Relaxed structures: amorphous Ta0.7Mg0.3O2.05 on 4H-SiC

The learned potential PET-MAD made the insulator by melting and quenching. DFT then relaxed each cell, the stacks only partly.

A periodic stack with two interfaces, and hydrogen caps where the channel is cut (C120H24Mg9O76Si120Ta22), relaxed in r2SCAN:
371
Lattice="9.2284 5.328 0 -9.2284 5.328 0 0 0 44.9408" pbc="T T T"
Si 4.598 2.689 -0.003
Si -3.058 5.331 0.037
Si 0.012 5.312 0.048
Si 6.152 5.322 0.024
Si 1.552 7.984 0.024
Si 4.614 7.986 0.026
Si -0.018 10.615 0.031
Si 3.073 5.324 0.054
C 0.019 1.765 0.596
C 3.069 1.778 0.556
C -7.679 4.439 0.583
C -4.619 4.448 0.575
C -1.528 4.43 0.64
C 4.614 4.452 0.647
C -3.084 7.12 0.601
C -0.006 7.105 0.598
C 6.154 7.101 0.624
C 7.675 4.437 0.664
C 1.547 4.451 0.665
C 3.08 7.098 0.654
Si -3.075 1.775 2.514
Si 0.007 1.773 2.498
Si -7.683 4.443 2.489
Si -4.62 4.443 2.487
Si -1.536 4.434 2.519
Si 1.542 4.439 2.534
Si 4.614 4.443 2.527
Si 7.686 4.439 2.531
Si -6.156 7.099 2.476
Si -3.079 7.109 2.506
Si -0.003 7.105 2.508
Si 3.078 7.101 2.53
C -1.538 0.888 3.142
C 1.538 0.888 3.142
C -6.152 3.552 3.142
C -3.076 3.552 3.142
C 0 3.552 3.142
C 3.076 3.552 3.142
C 6.152 3.552 3.142
C -4.614 6.216 3.142
C -1.538 6.216 3.142
C 1.538 6.216 3.142
C 4.614 6.216 3.142
C 0 8.88 3.142
Si -1.538 0.888 5.036
Si 1.538 0.888 5.036
Si -6.152 3.552 5.036
Si -3.076 3.552 5.036
Si 0 3.552 5.036
Si 3.076 3.552 5.036
Si 6.152 3.552 5.036
Si -4.614 6.216 5.036
Si -1.538 6.216 5.036
Si 1.538 6.216 5.036
Si 4.614 6.216 5.036
Si 0 8.88 5.036
C -3.076 1.776 5.666
C 0 1.776 5.666
C 3.076 1.776 5.666
C -7.69 4.44 5.666
C -4.614 4.44 5.666
C -1.538 4.44 5.666
C 1.538 4.44 5.666
C 4.614 4.44 5.666
C 7.69 4.44 5.666
C -3.076 7.104 5.666
C 0 7.104 5.666
C 3.076 7.104 5.666
Si -3.076 1.776 7.554
Si 0 1.776 7.554
Si 3.076 1.776 7.554
Si -7.69 4.44 7.554
Si -4.614 4.44 7.554
Si -1.538 4.44 7.554
Si 1.538 4.44 7.554
Si 4.614 4.44 7.554
Si 7.69 4.44 7.554
Si -3.076 7.104 7.554
Si 0 7.104 7.554
Si 3.076 7.104 7.554
C 0 0 8.178
C -4.614 2.664 8.178
C -1.538 2.664 8.178
C 1.538 2.664 8.178
C 4.614 2.664 8.178
C -6.152 5.328 8.178
C -3.076 5.328 8.178
C 0 5.328 8.178
C 3.076 5.328 8.178
C 6.152 5.328 8.178
C -1.538 7.992 8.178
C 1.538 7.992 8.178
Si 0 0 10.071
Si -4.614 2.664 10.071
Si -1.538 2.664 10.071
Si 1.538 2.664 10.071
Si 4.614 2.664 10.071
Si -6.152 5.328 10.071
Si -3.076 5.328 10.071
Si 0 5.328 10.071
Si 3.076 5.328 10.071
Si 6.152 5.328 10.071
Si -1.538 7.992 10.071
Si 1.538 7.992 10.071
C -3.076 1.776 10.702
C 0 1.776 10.702
C 3.076 1.776 10.702
C -7.69 4.44 10.702
C -4.614 4.44 10.702
C -1.538 4.44 10.702
C 1.538 4.44 10.702
C 4.614 4.44 10.702
C 7.69 4.44 10.702
C -3.076 7.104 10.702
C 0 7.104 10.702
C 3.076 7.104 10.702
H -3.076 1.776 11.772
H 0 1.776 11.772
H 3.076 1.776 11.772
H -7.69 4.44 11.772
H -4.614 4.44 11.772
H -1.538 4.44 11.772
H 1.538 4.44 11.772
H 4.614 4.44 11.772
H 7.69 4.44 11.772
H -3.076 7.104 11.772
H 0 7.104 11.772
H 3.076 7.104 11.772
H -3.076 1.776 15.632
H 0 1.776 15.632
H 3.076 1.776 15.632
H -7.69 4.44 15.632
H -4.614 4.44 15.632
H -1.538 4.44 15.632
H 1.538 4.44 15.632
H 4.614 4.44 15.632
H 7.69 4.44 15.632
H -3.076 7.104 15.632
H 0 7.104 15.632
H 3.076 7.104 15.632
C -3.076 1.776 16.702
C 0 1.776 16.702
C 3.076 1.776 16.702
C -7.69 4.44 16.702
C -4.614 4.44 16.702
C -1.538 4.44 16.702
C 1.538 4.44 16.702
C 4.614 4.44 16.702
C 7.69 4.44 16.702
C -3.076 7.104 16.702
C 0 7.104 16.702
C 3.076 7.104 16.702
Si 0 0 17.333
Si -4.614 2.664 17.333
Si -1.538 2.664 17.333
Si 1.538 2.664 17.333
Si 4.614 2.664 17.333
Si -6.152 5.328 17.333
Si -3.076 5.328 17.333
Si 0 5.328 17.333
Si 3.076 5.328 17.333
Si 6.152 5.328 17.333
Si -1.538 7.992 17.333
Si 1.538 7.992 17.333
C 0 0 19.227
C -4.614 2.664 19.227
C -1.538 2.664 19.227
C 1.538 2.664 19.227
C 4.614 2.664 19.227
C -6.152 5.328 19.227
C -3.076 5.328 19.227
C 0 5.328 19.227
C 3.076 5.328 19.227
C 6.152 5.328 19.227
C -1.538 7.992 19.227
C 1.538 7.992 19.227
Si -3.076 1.776 19.85
Si 0 1.776 19.85
Si 3.076 1.776 19.85
Si -7.69 4.44 19.85
Si -4.614 4.44 19.85
Si -1.538 4.44 19.85
Si 1.538 4.44 19.85
Si 4.614 4.44 19.85
Si 7.69 4.44 19.85
Si -3.076 7.104 19.85
Si 0 7.104 19.85
Si 3.076 7.104 19.85
C -3.076 1.776 21.738
C 0 1.776 21.738
C 3.076 1.776 21.738
C -7.69 4.44 21.738
C -4.614 4.44 21.738
C -1.538 4.44 21.738
C 1.538 4.44 21.738
C 4.614 4.44 21.738
C 7.69 4.44 21.738
C -3.076 7.104 21.738
C 0 7.104 21.738
C 3.076 7.104 21.738
Si -1.538 0.888 22.369
Si 1.538 0.888 22.369
Si -6.152 3.552 22.369
Si -3.076 3.552 22.369
Si 0 3.552 22.369
Si 3.076 3.552 22.369
Si 6.152 3.552 22.369
Si -4.614 6.216 22.369
Si -1.538 6.216 22.369
Si 1.538 6.216 22.369
Si 4.614 6.216 22.369
Si 0 8.88 22.369
C -1.538 0.888 24.262
C 1.538 0.888 24.262
C -6.152 3.552 24.262
C -3.076 3.552 24.262
C 0 3.552 24.262
C 3.076 3.552 24.262
C 6.152 3.552 24.262
C -4.614 6.216 24.262
C -1.538 6.216 24.262
C 1.538 6.216 24.262
C 4.614 6.216 24.262
C 0 8.88 24.262
Si -0.008 1.774 24.883
Si 3.082 1.779 24.905
Si -7.689 4.439 24.899
Si -4.619 4.436 24.897
Si -1.536 4.436 24.89
Si 1.536 4.44 24.878
Si 4.618 4.436 24.915
Si -3.072 7.104 24.879
Si -0.003 7.105 24.88
Si 3.073 7.099 24.901
Si 6.149 7.099 24.879
Si -1.533 9.77 24.91
C 1.527 4.438 26.748
C 6.14 7.093 26.734
C -0.019 1.774 26.761
C 3.086 1.784 26.821
C -7.686 4.438 26.806
C -4.625 4.426 26.808
C -1.534 4.429 26.785
C 4.629 4.425 26.827
C -3.061 7.093 26.752
C -0.012 7.109 26.759
C 3.059 7.089 26.799
C -1.521 9.77 26.837
Si 1.503 2.679 27.348
Si 0.025 0.03 27.426
Si -1.574 2.647 27.397
Si -6.15 5.327 27.424
Si -3.073 5.312 27.357
Si 0 5.333 27.377
Si 3.064 5.286 27.427
Si 6.157 5.349 27.445
Si -4.565 7.975 27.446
Si -1.541 7.979 27.393
Si 1.514 7.981 27.398
Si 4.619 7.956 27.395
O -1.747 2.579 29.008
O 1.375 2.692 28.983
O 2.97 5.237 29.038
O -3.106 5.389 28.991
O 0.073 5.462 29.007
O 4.631 7.812 29.027
O 0.159 0.135 29.103
O -6.262 5.384 29.094
O 6.282 5.441 29.07
O -4.306 7.824 29.08
O -1.526 7.941 29.094
O 1.414 7.903 29.066
Mg 3.084 6.955 29.963
Ta 1.713 1.034 30.145
Mg 1.613 4.282 30.183
Mg 7.803 4.613 30.188
Ta -3.188 6.763 30.286
Ta 0.062 7.004 30.333
Ta -3.005 1.917 30.357
O 2.813 2.627 31.11
O -1.495 6.021 31.052
O 1.502 6.207 31.086
O -2.754 3.531 31.338
O 7.253 6.117 31.332
O 4.477 6.694 31.336
O 0.253 3.471 31.411
O -4.48 6.201 31.48
O -0.466 8.549 31.454
O -7.892 5.607 31.654
O -3.089 8.265 31.788
Ta -1.166 4.054 32.317
Ta 4.161 2.582 32.386
O 4.154 4.402 32.876
Ta 4.027 6.316 33.19
Ta -1.372 8.623 33.286
O -0.592 5.454 33.382
O -4.308 2.681 33.529
O 2.262 6.543 33.503
O -1.508 2.825 33.783
O 3.32 1.931 33.944
O 7.833 4.901 34.069
O 0.044 7.864 34.231
O -2.652 7.738 34.472
O 1.255 4.083 34.742
Ta -2.983 2.305 34.843
Ta 0.786 6.063 34.788
O 4.856 6.05 34.99
Ta 2.049 2.502 35.281
O 0.82 1.256 35.691
O -3.361 3.662 36.028
O -0.802 5.966 36.01
Mg 8.455 5.455 36.056
O 1.988 6.339 36.118
Ta -2.087 7.258 36.252
O -2.266 1.436 36.444
Mg 3.756 5.866 36.738
O -1.2 8.928 36.721
O 3.03 3.004 36.773
O -3.721 6.572 36.823
Ta -3.116 2.819 37.836
O 4.518 7.229 38.071
O 8.962 5.248 38.426
O -1.826 7.216 38.4
O -3.468 4.543 38.532
O 2.949 5.088 38.485
O 1.124 7.896 38.475
O 1.315 2.414 38.671
O 4.942 3.083 38.688
Ta -0.481 8.625 38.652
Ta 3.083 3.272 38.775
Ta -3.826 6.446 38.812
O -1.665 2.333 38.902
Mg 2.713 6.988 39.21
O -5.593 6.381 39.43
Ta 0.005 1.457 39.6
O -3.156 6.367 40.632
O -0.599 8.776 40.576
O -8.143 5.901 40.845
O 3.059 8.58 40.755
O 3.002 3.695 40.88
O -0.503 5.317 40.948
O 0.264 3.005 40.993
O -2.977 3.554 41.116
O 1.92 6.116 41.065
O 6.049 3.857 41.158
Mg -6.343 5.281 41.18
O 7.776 6.097 41.19
O 4.548 6.176 41.346
Ta -2.255 5.097 41.626
Ta 1.028 4.505 41.825
Ta 4.463 4.318 41.993
Ta -1.478 9.639 41.987
Mg -2.976 1.849 42.111
Ta 3.053 7.338 42.094
Mg 0.115 1.624 42.437
O -6.159 5.333 43.153
O -1.517 2.573 43.308
O 1.43 2.913 43.267
O 4.546 2.93 43.307
O 0.094 5.231 43.349
O 3.068 5.298 43.302
O 6.139 5.265 43.287
O 4.564 7.839 43.318
O 1.711 7.89 43.329
O -1.528 8.19 43.293
O -0.186 10.533 43.326
O -2.916 5.393 43.359
Si -6.151 5.335 44.754
Si -1.533 2.653 44.925
Si 1.542 2.711 44.907
Si -1.543 8.012 44.933

A periodic stack with two interfaces, and hydrogen caps where the channel is cut (C120H24Mg9O76Si120Ta22), relaxed in r2SCAN:
371
Lattice="9.2284 5.328 0 -9.2284 5.328 0 0 0 44.9747" pbc="T T T"
Si -1.533 2.67 0.024
Si -6.198 5.311 0.005
Si 6.141 5.329 0.029
Si -3.123 5.353 0.028
Si 1.513 8.004 0.005
Si -0.019 10.631 0.032
Si 0.023 5.313 0.08
C 3.061 1.794 0.527
C -3.087 1.792 0.591
C -0.014 1.76 0.643
C -4.644 4.459 0.65
C -1.558 4.452 0.616
C -3.109 7.125 0.618
C -0.011 7.101 0.625
C 3.07 7.122 0.57
C -1.557 9.745 0.604
C 1.564 4.446 0.653
C 4.612 4.472 0.671
C 1.515 9.767 0.654
Si -3.079 1.779 2.504
Si -0.002 1.77 2.521
Si 3.076 1.779 2.483
Si -4.621 4.443 2.521
Si -1.545 4.441 2.518
Si 1.549 4.44 2.526
Si 4.615 4.444 2.531
Si -3.083 7.11 2.507
Si -0.003 7.105 2.515
Si 3.076 7.106 2.493
Si -1.543 9.759 2.507
Si 1.535 9.766 2.529
C -1.538 0.888 3.142
C 1.538 0.888 3.142
C -6.152 3.552 3.142
C -3.076 3.552 3.142
C 0 3.552 3.142
C 3.076 3.552 3.142
C 6.152 3.552 3.142
C -4.614 6.216 3.142
C -1.538 6.216 3.142
C 1.538 6.216 3.142
C 4.614 6.216 3.142
C 0 8.88 3.142
Si -1.538 0.888 5.036
Si 1.538 0.888 5.036
Si -6.152 3.552 5.036
Si -3.076 3.552 5.036
Si 0 3.552 5.036
Si 3.076 3.552 5.036
Si 6.152 3.552 5.036
Si -4.614 6.216 5.036
Si -1.538 6.216 5.036
Si 1.538 6.216 5.036
Si 4.614 6.216 5.036
Si 0 8.88 5.036
C -3.076 1.776 5.666
C 0 1.776 5.666
C 3.076 1.776 5.666
C -7.69 4.44 5.666
C -4.614 4.44 5.666
C -1.538 4.44 5.666
C 1.538 4.44 5.666
C 4.614 4.44 5.666
C 7.69 4.44 5.666
C -3.076 7.104 5.666
C 0 7.104 5.666
C 3.076 7.104 5.666
Si -3.076 1.776 7.554
Si 0 1.776 7.554
Si 3.076 1.776 7.554
Si -7.69 4.44 7.554
Si -4.614 4.44 7.554
Si -1.538 4.44 7.554
Si 1.538 4.44 7.554
Si 4.614 4.44 7.554
Si 7.69 4.44 7.554
Si -3.076 7.104 7.554
Si 0 7.104 7.554
Si 3.076 7.104 7.554
C 0 0 8.178
C -4.614 2.664 8.178
C -1.538 2.664 8.178
C 1.538 2.664 8.178
C 4.614 2.664 8.178
C -6.152 5.328 8.178
C -3.076 5.328 8.178
C 0 5.328 8.178
C 3.076 5.328 8.178
C 6.152 5.328 8.178
C -1.538 7.992 8.178
C 1.538 7.992 8.178
Si 0 0 10.071
Si -4.614 2.664 10.071
Si -1.538 2.664 10.071
Si 1.538 2.664 10.071
Si 4.614 2.664 10.071
Si -6.152 5.328 10.071
Si -3.076 5.328 10.071
Si 0 5.328 10.071
Si 3.076 5.328 10.071
Si 6.152 5.328 10.071
Si -1.538 7.992 10.071
Si 1.538 7.992 10.071
C -3.076 1.776 10.702
C 0 1.776 10.702
C 3.076 1.776 10.702
C -7.69 4.44 10.702
C -4.614 4.44 10.702
C -1.538 4.44 10.702
C 1.538 4.44 10.702
C 4.614 4.44 10.702
C 7.69 4.44 10.702
C -3.076 7.104 10.702
C 0 7.104 10.702
C 3.076 7.104 10.702
H -3.076 1.776 11.772
H 0 1.776 11.772
H 3.076 1.776 11.772
H -7.69 4.44 11.772
H -4.614 4.44 11.772
H -1.538 4.44 11.772
H 1.538 4.44 11.772
H 4.614 4.44 11.772
H 7.69 4.44 11.772
H -3.076 7.104 11.772
H 0 7.104 11.772
H 3.076 7.104 11.772
H -3.076 1.776 15.632
H 0 1.776 15.632
H 3.076 1.776 15.632
H -7.69 4.44 15.632
H -4.614 4.44 15.632
H -1.538 4.44 15.632
H 1.538 4.44 15.632
H 4.614 4.44 15.632
H 7.69 4.44 15.632
H -3.076 7.104 15.632
H 0 7.104 15.632
H 3.076 7.104 15.632
C -3.076 1.776 16.702
C 0 1.776 16.702
C 3.076 1.776 16.702
C -7.69 4.44 16.702
C -4.614 4.44 16.702
C -1.538 4.44 16.702
C 1.538 4.44 16.702
C 4.614 4.44 16.702
C 7.69 4.44 16.702
C -3.076 7.104 16.702
C 0 7.104 16.702
C 3.076 7.104 16.702
Si 0 0 17.333
Si -4.614 2.664 17.333
Si -1.538 2.664 17.333
Si 1.538 2.664 17.333
Si 4.614 2.664 17.333
Si -6.152 5.328 17.333
Si -3.076 5.328 17.333
Si 0 5.328 17.333
Si 3.076 5.328 17.333
Si 6.152 5.328 17.333
Si -1.538 7.992 17.333
Si 1.538 7.992 17.333
C 0 0 19.227
C -4.614 2.664 19.227
C -1.538 2.664 19.227
C 1.538 2.664 19.227
C 4.614 2.664 19.227
C -6.152 5.328 19.227
C -3.076 5.328 19.227
C 0 5.328 19.227
C 3.076 5.328 19.227
C 6.152 5.328 19.227
C -1.538 7.992 19.227
C 1.538 7.992 19.227
Si -3.076 1.776 19.85
Si 0 1.776 19.85
Si 3.076 1.776 19.85
Si -7.69 4.44 19.85
Si -4.614 4.44 19.85
Si -1.538 4.44 19.85
Si 1.538 4.44 19.85
Si 4.614 4.44 19.85
Si 7.69 4.44 19.85
Si -3.076 7.104 19.85
Si 0 7.104 19.85
Si 3.076 7.104 19.85
C -3.076 1.776 21.738
C 0 1.776 21.738
C 3.076 1.776 21.738
C -7.69 4.44 21.738
C -4.614 4.44 21.738
C -1.538 4.44 21.738
C 1.538 4.44 21.738
C 4.614 4.44 21.738
C 7.69 4.44 21.738
C -3.076 7.104 21.738
C 0 7.104 21.738
C 3.076 7.104 21.738
Si -1.538 0.888 22.368
Si 1.538 0.888 22.368
Si -6.152 3.552 22.368
Si -3.076 3.552 22.368
Si 0 3.552 22.368
Si 3.076 3.552 22.368
Si 6.152 3.552 22.368
Si -4.614 6.216 22.368
Si -1.538 6.216 22.368
Si 1.538 6.216 22.368
Si 4.614 6.216 22.368
Si 0 8.88 22.368
C -1.538 0.888 24.262
C 1.538 0.888 24.262
C -6.152 3.552 24.262
C -3.076 3.552 24.262
C 0 3.552 24.262
C 3.076 3.552 24.262
C 6.152 3.552 24.262
C -4.614 6.216 24.262
C -1.538 6.216 24.262
C 1.538 6.216 24.262
C 4.614 6.216 24.262
C 0 8.88 24.262
Si 0.006 1.772 24.887
Si -4.604 4.437 24.91
Si -1.539 4.441 24.908
Si 1.54 4.441 24.875
Si 4.614 4.436 24.909
Si 7.694 4.442 24.889
Si -6.145 7.103 24.922
Si -3.078 7.094 24.916
Si 0.001 7.101 24.872
Si 3.078 7.101 24.905
Si 6.152 7.095 24.871
Si 1.54 9.764 24.873
C 1.547 4.443 26.742
C 0.011 7.094 26.742
C 6.161 7.07 26.732
C 1.558 9.745 26.729
C 0.024 1.767 26.768
C -4.581 4.419 26.816
C -1.527 4.429 26.823
C 4.619 4.425 26.809
C -6.131 7.093 26.841
C -3.061 7.075 26.811
C 3.083 7.091 26.827
C -1.514 9.767 26.781
Si -1.519 7.982 27.348
Si -1.538 2.626 27.353
Si 1.554 2.683 27.376
Si -9.173 5.312 27.394
Si -6.14 5.287 27.391
Si 0.02 5.332 27.371
Si 3.075 5.299 27.416
Si 6.167 5.298 27.376
Si 1.531 7.99 27.371
Si 4.65 7.957 27.399
Si -3.059 5.309 27.505
Si -4.576 7.977 27.528
O -1.605 2.446 28.972
O 1.45 2.876 29.019
O -6.202 5.089 29
O -8.977 5.34 29.015
O 0.129 5.471 29.03
O 4.825 7.77 29.027
O -1.423 8.021 28.985
O 1.375 8.045 29.03
O 2.903 5.191 29.067
O 6.206 5.289 29.069
O -4.431 8.037 29.111
O -3.034 5.246 29.167
Mg 0.156 1.703 30.021
Ta 6.144 6.924 30.154
Mg -3 8.696 30.197
Ta -7.44 4.481 30.341
Ta 1.611 4.481 30.293
Ta -0.092 7.248 30.311
O 0.025 3.502 31.037
Ta -2.943 5.282 31.113
O -1.771 6.814 31.137
O -1.421 1.375 31.16
O 1.137 6.086 31.229
O 0.235 8.818 31.183
O -3.142 3.29 31.335
O -7.649 6.047 31.296
O -6.235 3.703 31.498
O 5.114 6.285 31.644
O 2.597 3.806 31.788
O -4.449 5.89 31.792
O 6.332 4.076 32.064
Ta -1.186 2.942 32.432
Mg 4.341 8.052 32.553
O -1.792 4.677 32.731
Mg -6.203 5.511 32.749
Ta 5.853 5.276 33.311
O -2.037 1.512 33.518
O 0.443 2.658 33.553
Ta 2.348 3.306 33.621
O -5.434 4.054 34.016
O 4.486 6.721 34.041
O -6.154 7.069 33.987
O 4.264 4.324 34.1
O -7.946 4.933 34.208
Mg -0.293 0.758 34.351
O 7.072 4.697 34.933
O 2.021 4.516 35.073
O 2.264 7.261 35.185
Ta 2.408 9.146 35.192
Ta 3.476 5.765 35.382
O -1.052 1.459 36.067
O 5.186 5.871 36.416
O 0.707 9.183 36.518
Ta 6.977 5.487 36.657
O -5.83 4.097 36.86
Mg -1.033 2.911 37.357
O 3.002 5.602 37.393
O -3.575 8.348 37.992
O -2.413 1.769 38.236
O 7.915 4.709 38.188
O -0.573 7.351 38.221
Ta 0.282 9.032 38.234
O 0.516 2.361 38.283
O -1.59 4.49 38.327
Ta -5.755 4.154 38.716
O -7.473 5.165 38.81
O -4.546 5.54 38.775
O 1.958 7.994 38.799
Ta 2.735 6.246 39.061
O 4.365 7.728 39.172
O 3.185 2.35 39.264
O 1.025 5.595 39.316
Ta -0.929 5.84 39.328
Ta -4.113 7.423 39.377
Ta 1.472 1.788 39.653
Ta -2.935 2.228 39.952
O -2.392 6.782 40.17
O 3.526 5.451 40.639
O -3.506 3.852 40.812
O -1.239 2.488 40.876
O 1.25 3.281 40.868
O 5.309 3.43 40.908
O -6.268 4.083 40.983
O 6.004 6.062 41.024
O 0.282 8.487 41.001
O 0.707 0.58 41.071
O -0.633 5.265 41.196
O -4.692 6.268 41.364
Ta 4.681 4.796 42.039
Ta 1.287 9.667 41.993
Ta -0.059 3.639 42.137
Ta -4.658 4.588 42.108
Mg -3.193 7.251 42.237
Mg -1.49 0.885 42.276
Mg -0.053 6.941 42.34
O -1.411 2.654 43.34
O -4.585 2.941 43.309
O 4.727 3.034 43.318
O -6.327 5.103 43.328
O 3.308 5.298 43.327
O 6.159 5.347 43.333
O -1.578 7.764 43.294
O 1.363 8.085 43.329
O 1.24 2.827 43.361
O 0.11 5.236 43.419
O -3.297 5.422 43.359
O -0.037 10.536 43.351
Si -4.621 2.712 44.924
Si 4.608 2.745 44.938
Si -1.563 7.954 44.921
Si 1.49 2.689 44.966
Si 3.1 5.335 44.966
